Relaxed structures from a DFT study of interstitial H near the interface of amorphous HfO2 on amorphous InGaZnO4

They can include metastable forms and reference structures, such as a clean host or a free molecule. Learned potentials proposed many of the starting structures, and made any amorphous part.

A periodic cell (Ga20HHf40In20O160Zn20, charge +1), relaxed in r2SCAN:
261
Lattice="11 0 0 0 11 0 0 0 26.3517" pbc="T T T"
O 7.817 1.044 0.036
O 6.037 8.377 0.113
In 1.689 9.271 0.23
O 5.164 0.037 0.43
O 4.338 5.708 0.463
H 9.942 4.871 0.557
O 3.397 8.235 0.679
In 9.443 2.226 0.833
Ga 1.258 4.168 0.832
Zn 5.272 1.982 0.95
O 9.948 5.755 0.957
O 0.083 7.958 1.106
O 7.619 9.791 1.508
Zn 6.968 7.575 1.643
O 7.093 5.472 1.763
In 4.801 9.532 1.796
O 0.721 10.294 1.814
In 1.947 0.975 1.881
O 1.704 5.515 1.928
In 9.67 9.611 1.889
Zn 7.263 0.596 2.068
O 3.76 2.037 2.221
O 1.039 2.869 2.179
O 6.681 2.451 2.288
In 3.588 6.542 2.261
Ga 0.564 6.861 2.503
O 8.709 7.579 2.502
O 9.261 0.914 2.618
Ga 8.79 5.618 2.594
O 9.264 3.734 2.678
Zn 6.064 4.172 2.847
O 5.321 7.737 2.801
O 3.19 10.388 2.853
O 1.931 7.861 3.143
Zn 3.009 3.404 3.284
O 5.879 10.814 3.388
O 4.403 4.817 3.489
Ga 1.562 9.63 3.626
O 10.45 6.011 3.718
Zn 4.257 0.81 3.756
Zn 8.144 2.493 3.807
In 0.115 3.943 3.819
O 10.38 9.379 3.951
O 1.251 0.622 4.094
O 7.774 5.984 4.479
In 10.213 0.478 4.603
In 9.159 7.733 4.63
O 1.958 4.072 4.732
In 5.801 7.263 4.767
O 3.677 6.883 4.929
Ga 6.856 10.418 4.87
O 6.755 3.31 4.982
O 7.301 8.69 5.088
O 8.176 0.726 5.223
O 10.23 2.685 5.205
O 3.727 1.784 5.328
O 2.063 9.464 5.477
In 3.655 4.914 5.611
Ga 7.297 4.828 5.851
Zn 5.418 2.204 6.048
In 2.023 0.662 6.109
Ga 3.013 8.049 6.149
O 5.946 0.148 6.309
O 5.698 5.691 6.27
O 10.969 10.804 6.506
O 9.938 7.593 6.552
O 4.778 8.5 6.716
Zn 0.429 8.858 6.827
Ga 10.66 3.105 6.955
Ga 7.75 1.039 7.087
O 8.347 4.931 7.368
O 1.854 7.455 7.426
O 0.084 4.817 7.454
Ga 4.888 10.176 7.476
O 1.022 1.975 7.618
O 3.319 4.543 7.607
Ga 9.764 6.14 7.623
O 6.471 2.31 7.673
Zn 5.589 6.998 7.745
O 3.155 10.767 7.713
O 9.206 2.216 7.763
O 8.46 10.637 8.05
Zn 1.753 5.639 8.137
In 10.401 0.438 8.451
O 7.236 7.292 8.689
O 0.607 9.575 8.844
In 7.806 3.51 8.92
O 5.769 10.451 9.036
Zn 2.03 2.307 9.189
Ga 4.219 4.56 9.3
O 4.537 6.473 9.267
In 7.577 9.224 9.253
Ga 2.391 10.032 9.266
Zn 5.505 1.423 9.444
O 10.276 6.71 9.354
O 3.946 2.699 9.562
O 6.112 4.503 10.021
O 3.66 8.933 9.992
O 2.423 5.42 10.126
Ga 10.909 8.376 10.091
O 2.16 0.496 10.298
O 7.189 1.984 10.256
O 10.102 0.961 10.417
Ga 3.172 7.172 10.548
O 9.03 3.999 10.581
In 6.349 6.624 10.565
O 9.278 9.074 10.603
Ga 9.643 5.72 10.796
O 1.348 2.783 10.963
O 1.411 7.929 11.077
O 6.497 8.797 11.08
Ga 4.931 9.865 11.108
O 5.076 0.691 11.312
In 8.31 0.667 11.354
Zn 0.655 0.616 11.573
In 3.402 1.854 11.59
O 8.193 6.46 11.628
Zn 6.776 3.357 11.7
Ga 1.718 4.434 11.659
O 0.009 5.23 11.917
O 4.558 6.765 11.887
O 3.508 3.932 12.149
In 9.876 3.237 12.436
In 8.585 8.462 12.555
O 0.273 9.946 12.557
O 4.23 9.424 12.776
O 7.932 2.179 12.877
Ga 4.48 5.242 12.889
Ga 1.058 8.325 12.967
O 8.066 10.515 13.016
O 6.204 4.543 13.147
O 10.771 1.555 13.194
O 2.635 1.007 13.322
O 2.014 6.681 13.442
O 10.39 7.487 13.366
Zn 5.515 8.255 13.477
O 1.171 3.914 13.595
Zn 7.771 5.806 13.728
O 7.217 7.636 13.845
Zn 10.265 10.717 13.948
O 9.385 4.601 13.985
Hf 0.218 5.723 14.133
Zn 3.277 10.315 14.15
Hf 1.421 2.116 14.461
Hf 7.417 0.967 14.61
O 4.262 5.508 14.719
O 1.848 8.846 14.733
O 5.651 2.249 15.039
Hf 2.99 7.119 15.261
O 4.705 8.208 15.308
Hf 5.679 4.226 15.384
O 8.961 10.875 15.383
O 0.661 0.306 15.514
O 8.422 2.352 15.716
O 7.343 5.207 15.695
O 6.085 10.821 15.704
O 2.872 2.61 15.835
O 1.644 5.646 15.83
O 0.082 2.784 15.928
O 10.195 6.008 15.919
O 3.342 10.722 16.053
Hf 9.191 4.256 16.195
Hf 4.517 1.255 16.495
Hf 9.992 1.145 16.57
Hf 1.3 9.722 16.698
Hf 5.841 9.028 16.753
O 7.52 8.042 16.911
O 2.403 7.838 17.13
O 10.806 8.248 17.129
O 5.372 4.247 17.317
Hf 0.603 6.401 17.447
Hf 1.758 3.337 17.47
O 10.883 4.326 17.651
O 10.466 10.59 17.824
O 5.09 7.379 17.888
O 5.836 1.442 18.015
O 8.31 4.594 17.969
Hf 6.743 6.083 18.124
Hf 9.036 8.739 18.123
O 3.457 2.252 18.247
O 9.326 1.976 18.302
O 2.238 10.238 18.341
O 5.092 9.89 18.507
O 2.112 5.118 18.558
O 7.952 10.386 18.552
O 1.016 1.964 18.654
Hf 3.542 8.466 18.982
Hf 5.203 3.19 19.124
O 8.113 7.161 19.178
Hf 9.823 3.781 19.305
O 10.586 6.091 19.324
Hf 9.649 0.417 19.632
Hf 6.295 0.222 19.72
Hf 2.544 0.818 19.652
O 5.837 5.255 19.68
O 1.655 7.738 19.668
O 9.973 8.878 19.979
O 6.83 2.472 20.128
O 4.541 1.237 20.351
Hf 1.384 5.738 20.374
O 0.487 0.152 20.613
O 8.639 4.775 20.56
O 4.25 7.55 20.637
O 2.972 9.881 20.598
O 9.672 2.195 20.772
O 4.143 3.797 20.767
O 0.422 4.011 20.754
O 8.088 0.16 20.911
Hf 9.258 6.704 20.892
Hf 0.804 9.093 21.014
O 2.253 1.964 21.358
O 5.97 9.882 21.408
Hf 4.662 5.673 21.561
Hf 7.513 3.505 21.696
O 0.162 7.011 21.75
O 7.883 7.819 21.845
Hf 0.373 2.206 21.857
O 2.54 5.9 21.996
Hf 4.173 9.172 22.221
Hf 4.113 2.278 22.282
O 6.506 5.174 22.268
Hf 7.866 9.776 22.378
O 2.07 8.658 22.598
O 10.036 9.551 22.582
O 4.033 0.153 22.797
O 6.145 2.376 22.831
O 8.963 5.669 22.88
O 5.085 7.336 23.081
O 4.162 4.239 23.202
O 8.661 2.93 23.266
O 0.612 0.808 23.45
Hf 1.521 6.942 23.449
Hf 7.192 6.727 23.513
O 0.363 3.372 23.566
O 8.475 0.137 23.982
O 7.207 8.762 24.099
O 3.197 2.014 24.195
Hf 9.706 4.437 24.291
Hf 10.361 10.451 24.341
O 6.081 0.299 24.53
O 3.933 9.215 24.506
Hf 7.262 1.99 24.561
O 0.05 6.061 24.631
O 2.941 6.303 24.697
Hf 4.083 0.194 24.822
O 5.866 5.782 24.906
O 0.571 8.667 24.878
Hf 1.217 2.071 24.992
Hf 4.136 4.348 25.164
O 8.395 6.372 25.245
Hf 4.543 7.392 25.346
O 5.606 2.981 25.658
O 8.329 3.594 25.67
Hf 10.052 7.355 25.814
Hf 7.212 10.03 25.765
O 10.714 0.966 25.884
O 9.255 9.303 25.869
O 2.477 3.497 26.042
O 2.334 0.353 26.093
O 10.857 3.577 26.124
Zn 7.059 5 26.251

A periodic cell (Ga20HHf40In20O160Zn20, charge -1), relaxed in r2SCAN:
261
Lattice="11 0 0 0 11 0 0 0 26.3517" pbc="T T T"
O 7.851 0.986 0.075
O 5.933 8.551 0.074
In 1.662 9.311 0.233
O 4.368 5.736 0.441
H 8.312 7.503 0.362
O 5.035 0.187 0.505
Ga 0.876 4.376 0.719
O 3.381 8.271 0.662
In 9.508 2.211 0.866
Zn 5.184 2.074 0.997
O 10.35 5.656 0.973
O 0.135 7.984 1.113
Zn 7.089 7.604 1.543
O 7.638 9.754 1.55
O 7.215 5.483 1.699
In 4.807 9.587 1.788
O 0.708 10.326 1.846
In 1.872 1.056 1.898
In 9.689 9.531 1.929
Zn 7.24 0.6 2.042
O 0.726 2.859 1.972
O 1.848 5.387 1.985
O 3.627 2.186 2.224
In 3.623 6.651 2.204
O 6.58 2.444 2.356
Ga 8.983 5.586 2.383
Ga 0.605 6.767 2.462
O 8.805 7.52 2.636
O 9.207 0.922 2.67
O 9.207 3.707 2.685
O 5.398 7.763 2.733
Zn 6.151 4.257 2.759
O 3.174 10.45 2.842
Zn 2.944 3.818 2.901
O 1.939 7.844 3.119
O 5.848 10.862 3.399
O 4.525 4.917 3.458
Ga 1.562 9.633 3.595
Zn 4.218 0.939 3.708
O 10.518 5.917 3.729
Zn 8.098 2.475 3.802
In 0.108 3.845 3.798
O 10.412 9.359 3.998
O 1.225 0.664 4.104
In 10.192 0.443 4.609
O 2.01 4.018 4.602
O 7.71 5.958 4.577
In 5.837 7.14 4.682
In 9.155 7.654 4.673
O 3.707 6.851 4.93
Ga 6.819 10.374 4.859
O 6.811 3.207 5.107
O 7.264 8.648 5.085
O 10.229 2.649 5.231
O 8.173 0.643 5.261
O 3.744 1.733 5.399
O 2.077 9.459 5.452
In 3.663 4.83 5.553
Ga 7.271 4.777 5.908
In 2.024 0.652 6.095
Zn 5.428 2.151 6.085
Ga 3.022 8.03 6.116
O 5.961 0.096 6.348
O 5.645 5.595 6.314
O 10.977 10.779 6.524
O 9.926 7.575 6.592
O 4.743 8.482 6.763
Zn 0.434 8.844 6.798
Ga 10.643 3.082 6.968
Ga 7.737 0.986 7.09
O 8.334 4.905 7.425
O 1.842 7.447 7.393
O 0.071 4.794 7.468
Ga 4.868 10.152 7.496
O 1.007 1.955 7.634
O 3.288 4.506 7.582
Ga 9.75 6.112 7.642
O 6.457 2.239 7.741
Zn 5.574 6.969 7.709
O 3.14 10.762 7.732
O 9.194 2.185 7.778
Zn 1.755 5.631 8.086
O 8.457 10.623 8.109
In 10.405 0.42 8.457
O 7.214 7.267 8.686
In 7.804 3.466 8.939
O 0.6 9.555 8.863
O 5.745 10.411 9.072
Zn 2.036 2.291 9.182
Ga 4.21 4.54 9.259
O 4.526 6.447 9.254
In 7.564 9.19 9.261
Ga 2.381 10.013 9.269
Zn 5.511 1.398 9.45
O 10.261 6.695 9.37
O 3.941 2.684 9.567
O 6.104 4.474 10.014
O 3.643 8.909 10.003
O 2.411 5.401 10.112
Ga 10.9 8.356 10.099
O 2.166 0.476 10.312
O 7.188 1.96 10.3
O 10.105 0.948 10.43
Ga 3.164 7.144 10.536
O 9.043 3.971 10.59
In 6.336 6.589 10.55
O 9.271 9.055 10.621
Ga 9.641 5.695 10.804
O 1.342 2.766 10.961
O 1.403 7.905 11.082
O 6.491 8.762 11.092
Ga 4.931 9.846 11.095
O 5.072 0.675 11.321
In 8.321 0.631 11.366
Zn 0.662 0.608 11.575
In 3.401 1.841 11.587
Ga 1.718 4.42 11.642
O 8.183 6.431 11.628
Zn 6.762 3.315 11.716
O 0.02 5.223 11.916
O 4.549 6.745 11.878
O 3.498 3.917 12.155
In 9.889 3.211 12.432
In 8.58 8.441 12.564
O 0.283 9.938 12.559
O 4.237 9.416 12.776
O 7.952 2.154 12.894
Ga 4.471 5.229 12.888
Ga 1.068 8.319 12.967
O 8.046 10.488 13.028
O 6.188 4.514 13.132
O 10.796 1.544 13.204
O 2.658 1.005 13.335
O 2.023 6.683 13.448
O 10.396 7.48 13.361
Zn 5.52 8.248 13.479
O 1.184 3.908 13.594
Zn 7.764 5.772 13.694
O 7.213 7.606 13.843
O 9.402 4.589 13.966
Zn 10.308 10.707 13.969
Hf 0.233 5.715 14.127
Zn 3.3 10.312 14.162
Hf 1.448 2.119 14.472
Hf 7.435 0.953 14.621
O 4.27 5.514 14.717
O 1.859 8.851 14.734
O 5.667 2.244 15.054
Hf 2.995 7.128 15.27
O 4.71 8.216 15.314
Hf 5.673 4.221 15.395
O 8.991 10.868 15.381
O 0.691 0.309 15.515
O 7.351 5.178 15.635
O 8.443 2.339 15.717
O 6.107 10.821 15.722
O 2.897 2.624 15.845
O 1.656 5.644 15.829
O 0.101 2.786 15.924
O 10.205 6.008 15.901
O 3.371 10.73 16.061
Hf 9.198 4.256 16.172
Hf 4.54 1.263 16.523
Hf 10.016 1.149 16.574
Hf 1.31 9.726 16.718
Hf 5.842 9.031 16.774
O 7.518 8.043 16.904
O 2.405 7.847 17.133
O 10.808 8.25 17.116
O 5.393 4.246 17.327
Hf 0.602 6.403 17.446
Hf 1.776 3.354 17.482
O 10.888 4.33 17.643
O 10.496 10.594 17.807
O 8.303 4.599 17.916
O 5.091 7.386 17.896
O 5.858 1.448 18.038
Hf 9.039 8.744 18.122
Hf 6.742 6.087 18.151
O 9.33 1.952 18.302
O 3.478 2.272 18.264
O 2.259 10.255 18.345
O 5.111 9.896 18.53
O 7.957 10.39 18.54
O 1.03 1.975 18.644
O 2.113 5.142 18.557
Hf 3.547 8.482 19.015
Hf 5.226 3.193 19.164
O 8.116 7.174 19.178
Hf 9.823 3.744 19.284
O 10.581 6.131 19.299
Hf 9.677 0.385 19.648
Hf 2.568 0.83 19.679
O 5.821 5.278 19.684
O 1.657 7.764 19.674
Hf 6.316 0.228 19.757
O 9.979 8.986 19.943
O 6.845 2.469 20.175
O 4.564 1.249 20.366
O 8.571 4.734 20.443
Hf 1.378 5.769 20.384
O 0.531 0.167 20.6
O 3.006 9.913 20.607
O 0.406 4.032 20.696
O 4.252 7.566 20.653
O 9.682 2.186 20.776
O 4.168 3.807 20.796
O 8.115 0.132 20.918
Hf 9.254 6.622 20.888
Hf 0.786 9.114 21.036
O 2.285 1.996 21.363
O 5.995 9.893 21.457
Hf 4.647 5.694 21.597
Hf 7.57 3.506 21.748
O 0.147 7.019 21.733
O 7.919 7.787 21.829
Hf 0.399 2.23 21.86
O 2.532 5.918 21.996
Hf 4.135 2.31 22.337
O 6.495 5.149 22.267
Hf 4.169 9.216 22.262
Hf 7.918 9.737 22.39
O 10.086 9.557 22.542
O 2.068 8.671 22.584
O 8.973 5.535 22.717
O 4.042 0.212 22.836
O 6.163 2.378 22.872
O 5.119 7.375 23.086
O 4.155 4.279 23.226
O 8.682 2.869 23.309
O 0.645 0.825 23.427
O 0.436 3.4 23.486
Hf 7.259 6.648 23.5
Hf 1.491 6.965 23.488
O 8.508 0.096 23.98
O 7.404 8.651 24.145
O 3.269 2.094 24.296
Hf 9.683 4.404 24.348
Hf 10.417 10.448 24.349
O 3.914 9.247 24.476
O 6.12 0.213 24.601
Hf 7.273 1.946 24.612
O 0.053 6.027 24.611
O 2.945 6.349 24.691
Hf 4.104 0.212 24.891
O 5.907 5.845 24.908
O 0.591 8.617 24.86
Hf 1.209 2.103 24.986
O 8.522 6.039 25.076
Hf 4.038 4.357 25.2
Hf 4.576 7.425 25.317
O 5.575 3.041 25.698
O 8.274 3.48 25.709
Hf 7.353 9.964 25.783
O 10.751 0.907 25.865
O 10.775 3.424 25.905
Hf 10.025 7.296 25.884
O 9.405 9.399 25.903
O 2.293 3.692 26.03
O 2.319 0.368 26.086
Zn 7.031 4.92 26.214

A periodic cell (Ga20HHf40In20O160Zn20, charge -1), relaxed in r2SCAN:
261
Lattice="11 0 0 0 11 0 0 0 26.3517" pbc="T T T"
O 6.04 8.402 0.088
In 1.699 9.338 0.253
O 5.157 0.113 0.446
O 4.326 5.757 0.424
O 3.427 8.302 0.643
Ga 0.787 4.316 0.744
In 9.582 2.029 0.834
Zn 5.138 2.039 1.012
O 10.318 5.579 0.969
O 0.17 7.985 1.129
H 8.662 3.405 1.283
O 7.618 9.8 1.495
Zn 6.949 7.467 1.569
O 7.153 5.405 1.659
In 4.83 9.59 1.805
O 0.697 10.336 1.827
In 1.812 1.093 1.936
In 9.662 9.55 1.888
Zn 7.243 0.634 1.988
O 1.817 5.389 1.963
O 0.597 2.888 2.055
O 3.57 2.194 2.223
In 3.63 6.634 2.206
Ga 8.939 5.499 2.334
O 8.735 7.447 2.334
O 6.489 2.383 2.437
Ga 0.662 6.813 2.482
O 9.21 0.832 2.682
O 5.356 7.784 2.779
O 3.185 10.477 2.796
Zn 2.893 3.842 2.893
Zn 6.142 4.225 2.873
O 2.018 7.887 3.08
O 4.473 4.924 3.437
O 5.821 10.874 3.382
O 9.038 4.035 3.491
Ga 1.614 9.65 3.579
Zn 4.206 0.962 3.705
Zn 8.003 2.447 3.84
O 10.558 6.11 3.753
O 10.334 9.323 3.94
In 0.069 3.966 3.959
O 1.228 0.581 4.085
In 9.13 7.646 4.546
In 10.181 0.421 4.597
O 2.011 4.081 4.614
O 7.581 6.141 4.591
In 5.783 7.311 4.784
Ga 6.835 10.472 4.824
O 3.678 6.874 4.948
O 7.316 8.762 5.011
O 6.624 3.325 5.059
O 8.146 0.794 5.234
O 10.493 2.503 5.311
O 3.695 1.703 5.41
In 3.69 4.856 5.55
O 2.045 9.438 5.453
Ga 7.236 4.856 5.847
In 1.973 0.643 6.102
Zn 5.359 2.203 6.101
Ga 2.993 8.033 6.146
O 5.964 0.136 6.334
O 5.613 5.64 6.345
O 9.902 7.557 6.523
O 10.941 10.747 6.509
O 4.76 8.5 6.722
Zn 0.388 8.816 6.768
Ga 10.674 3.045 7.027
Ga 7.715 1.027 7.093
O 8.326 4.912 7.358
O 1.832 7.449 7.433
O 0.072 4.78 7.466
Ga 4.868 10.181 7.464
O 3.284 4.491 7.583
Ga 9.748 6.111 7.591
O 0.999 1.887 7.717
O 6.434 2.276 7.725
Zn 5.551 6.982 7.737
O 3.127 10.737 7.717
O 9.177 2.197 7.792
Zn 1.752 5.616 8.089
O 8.43 10.633 8.076
In 10.383 0.397 8.453
O 7.2 7.273 8.689
In 7.784 3.505 8.905
O 0.595 9.56 8.857
O 5.731 10.418 9.051
Zn 2.058 2.256 9.219
In 7.552 9.199 9.244
Ga 4.2 4.538 9.257
O 4.504 6.45 9.263
O 10.25 6.688 9.337
Ga 2.379 10.002 9.264
Zn 5.511 1.399 9.446
O 3.95 2.68 9.583
O 6.096 4.491 10.008
O 3.64 8.901 10.006
O 2.409 5.381 10.123
Ga 10.893 8.344 10.071
O 2.199 0.451 10.336
O 7.184 1.981 10.268
O 10.095 0.94 10.426
Ga 3.151 7.136 10.539
O 9.018 3.978 10.575
In 6.329 6.6 10.554
O 9.265 9.048 10.593
Ga 9.637 5.696 10.781
O 1.346 2.74 10.987
O 1.39 7.89 11.067
O 6.487 8.768 11.081
Ga 4.922 9.842 11.095
In 8.295 0.644 11.341
O 5.103 0.666 11.331
Zn 0.66 0.611 11.56
In 3.428 1.828 11.607
O 8.184 6.435 11.618
Zn 6.776 3.342 11.691
Ga 1.717 4.403 11.652
O 0.007 5.207 11.901
O 4.545 6.744 11.881
O 3.503 3.903 12.166
In 9.879 3.21 12.416
In 8.575 8.444 12.54
O 0.281 9.934 12.541
O 4.231 9.408 12.775
O 7.94 2.159 12.87
Ga 4.474 5.224 12.882
Ga 1.059 8.312 12.951
O 8.036 10.491 12.999
O 6.196 4.521 13.13
O 10.786 1.544 13.195
O 2.663 0.996 13.341
O 2.015 6.676 13.432
O 10.388 7.476 13.351
Zn 5.518 8.244 13.476
O 1.181 3.91 13.589
Zn 7.77 5.78 13.697
O 7.216 7.612 13.834
Zn 10.294 10.7 13.939
O 9.394 4.584 13.961
Hf 0.222 5.712 14.118
Zn 3.291 10.3 14.159
Hf 1.438 2.113 14.454
Hf 7.42 0.948 14.591
O 4.269 5.508 14.712
O 1.853 8.842 14.721
O 5.654 2.239 15.038
Hf 2.99 7.121 15.255
O 4.709 8.209 15.31
O 8.972 10.855 15.347
Hf 5.676 4.215 15.381
O 0.686 0.299 15.491
O 7.35 5.178 15.647
O 8.433 2.335 15.676
O 6.095 10.814 15.705
O 2.888 2.611 15.833
O 1.649 5.643 15.812
O 0.091 2.779 15.905
O 10.197 5.995 15.897
O 3.358 10.72 16.058
Hf 9.195 4.241 16.169
Hf 10.004 1.136 16.53
Hf 4.531 1.252 16.509
Hf 1.307 9.72 16.701
Hf 5.847 9.025 16.763
O 7.515 8.014 16.889
O 2.405 7.837 17.12
O 10.808 8.236 17.101
O 5.385 4.25 17.314
Hf 0.605 6.393 17.436
Hf 1.772 3.334 17.467
O 10.892 4.317 17.629
O 10.487 10.577 17.771
O 8.305 4.585 17.927
O 5.093 7.385 17.891
O 5.858 1.453 18.018
Hf 6.74 6.076 18.126
Hf 9.035 8.717 18.099
O 9.318 1.948 18.237
O 3.474 2.261 18.25
O 2.247 10.241 18.338
O 2.116 5.123 18.541
O 5.102 9.902 18.507
O 7.946 10.362 18.504
O 1.029 1.948 18.621
Hf 3.544 8.476 19
Hf 5.218 3.199 19.148
O 8.115 7.156 19.167
Hf 9.826 3.737 19.264
O 10.587 6.119 19.289
Hf 9.677 0.375 19.59
Hf 6.31 0.23 19.722
Hf 2.563 0.821 19.669
O 5.841 5.265 19.676
O 1.661 7.746 19.664
O 9.97 8.936 19.934
O 6.854 2.5 20.144
O 4.567 1.26 20.353
Hf 1.377 5.737 20.366
O 8.636 4.747 20.496
O 0.52 0.133 20.578
O 4.257 7.568 20.638
O 3.004 9.905 20.594
O 9.731 2.146 20.651
O 0.407 4.01 20.693
O 4.155 3.815 20.779
O 8.112 0.132 20.873
Hf 9.251 6.653 20.886
Hf 0.786 9.096 21.013
O 2.261 1.974 21.361
O 5.979 9.9 21.414
Hf 4.657 5.706 21.598
Hf 7.54 3.54 21.717
O 0.149 6.994 21.723
Hf 0.356 2.19 21.845
O 7.895 7.783 21.826
O 2.533 5.917 21.979
Hf 4.173 9.215 22.248
Hf 4.114 2.329 22.315
O 6.5 5.188 22.27
Hf 7.894 9.725 22.339
O 10.092 9.501 22.534
O 2.067 8.672 22.579
O 4.016 0.221 22.817
O 6.178 2.4 22.842
O 8.943 5.605 22.819
O 8.868 2.756 23.055
O 5.067 7.367 23.071
O 4.145 4.271 23.214
O 0.601 0.788 23.427
O 0.49 3.39 23.448
Hf 1.504 6.957 23.45
Hf 7.228 6.694 23.569
O 8.532 0.076 23.927
O 7.231 8.749 24.062
Hf 9.731 4.357 24.223
O 3.251 2.114 24.279
Hf 10.416 10.364 24.334
Hf 7.41 1.876 24.43
O 6.105 0.269 24.512
O 3.951 9.263 24.477
O 0.061 6.01 24.591
O 2.922 6.34 24.682
Hf 4.112 0.233 24.858
O 5.867 5.845 24.894
O 0.612 8.608 24.881
Hf 1.21 2.07 24.972
O 8.067 3.683 25.173
Hf 3.959 4.356 25.201
O 8.448 6.421 25.252
Hf 4.558 7.414 25.314
O 5.474 3.128 25.823
O 10.741 3.363 25.819
Hf 7.263 9.992 25.751
O 10.779 0.793 25.877
Hf 10.124 7.239 25.882
O 9.289 9.236 25.859
O 2.358 0.396 26.093
O 2.234 3.655 26.065
Zn 6.842 4.736 26.224
O 7.854 1.005 26.299
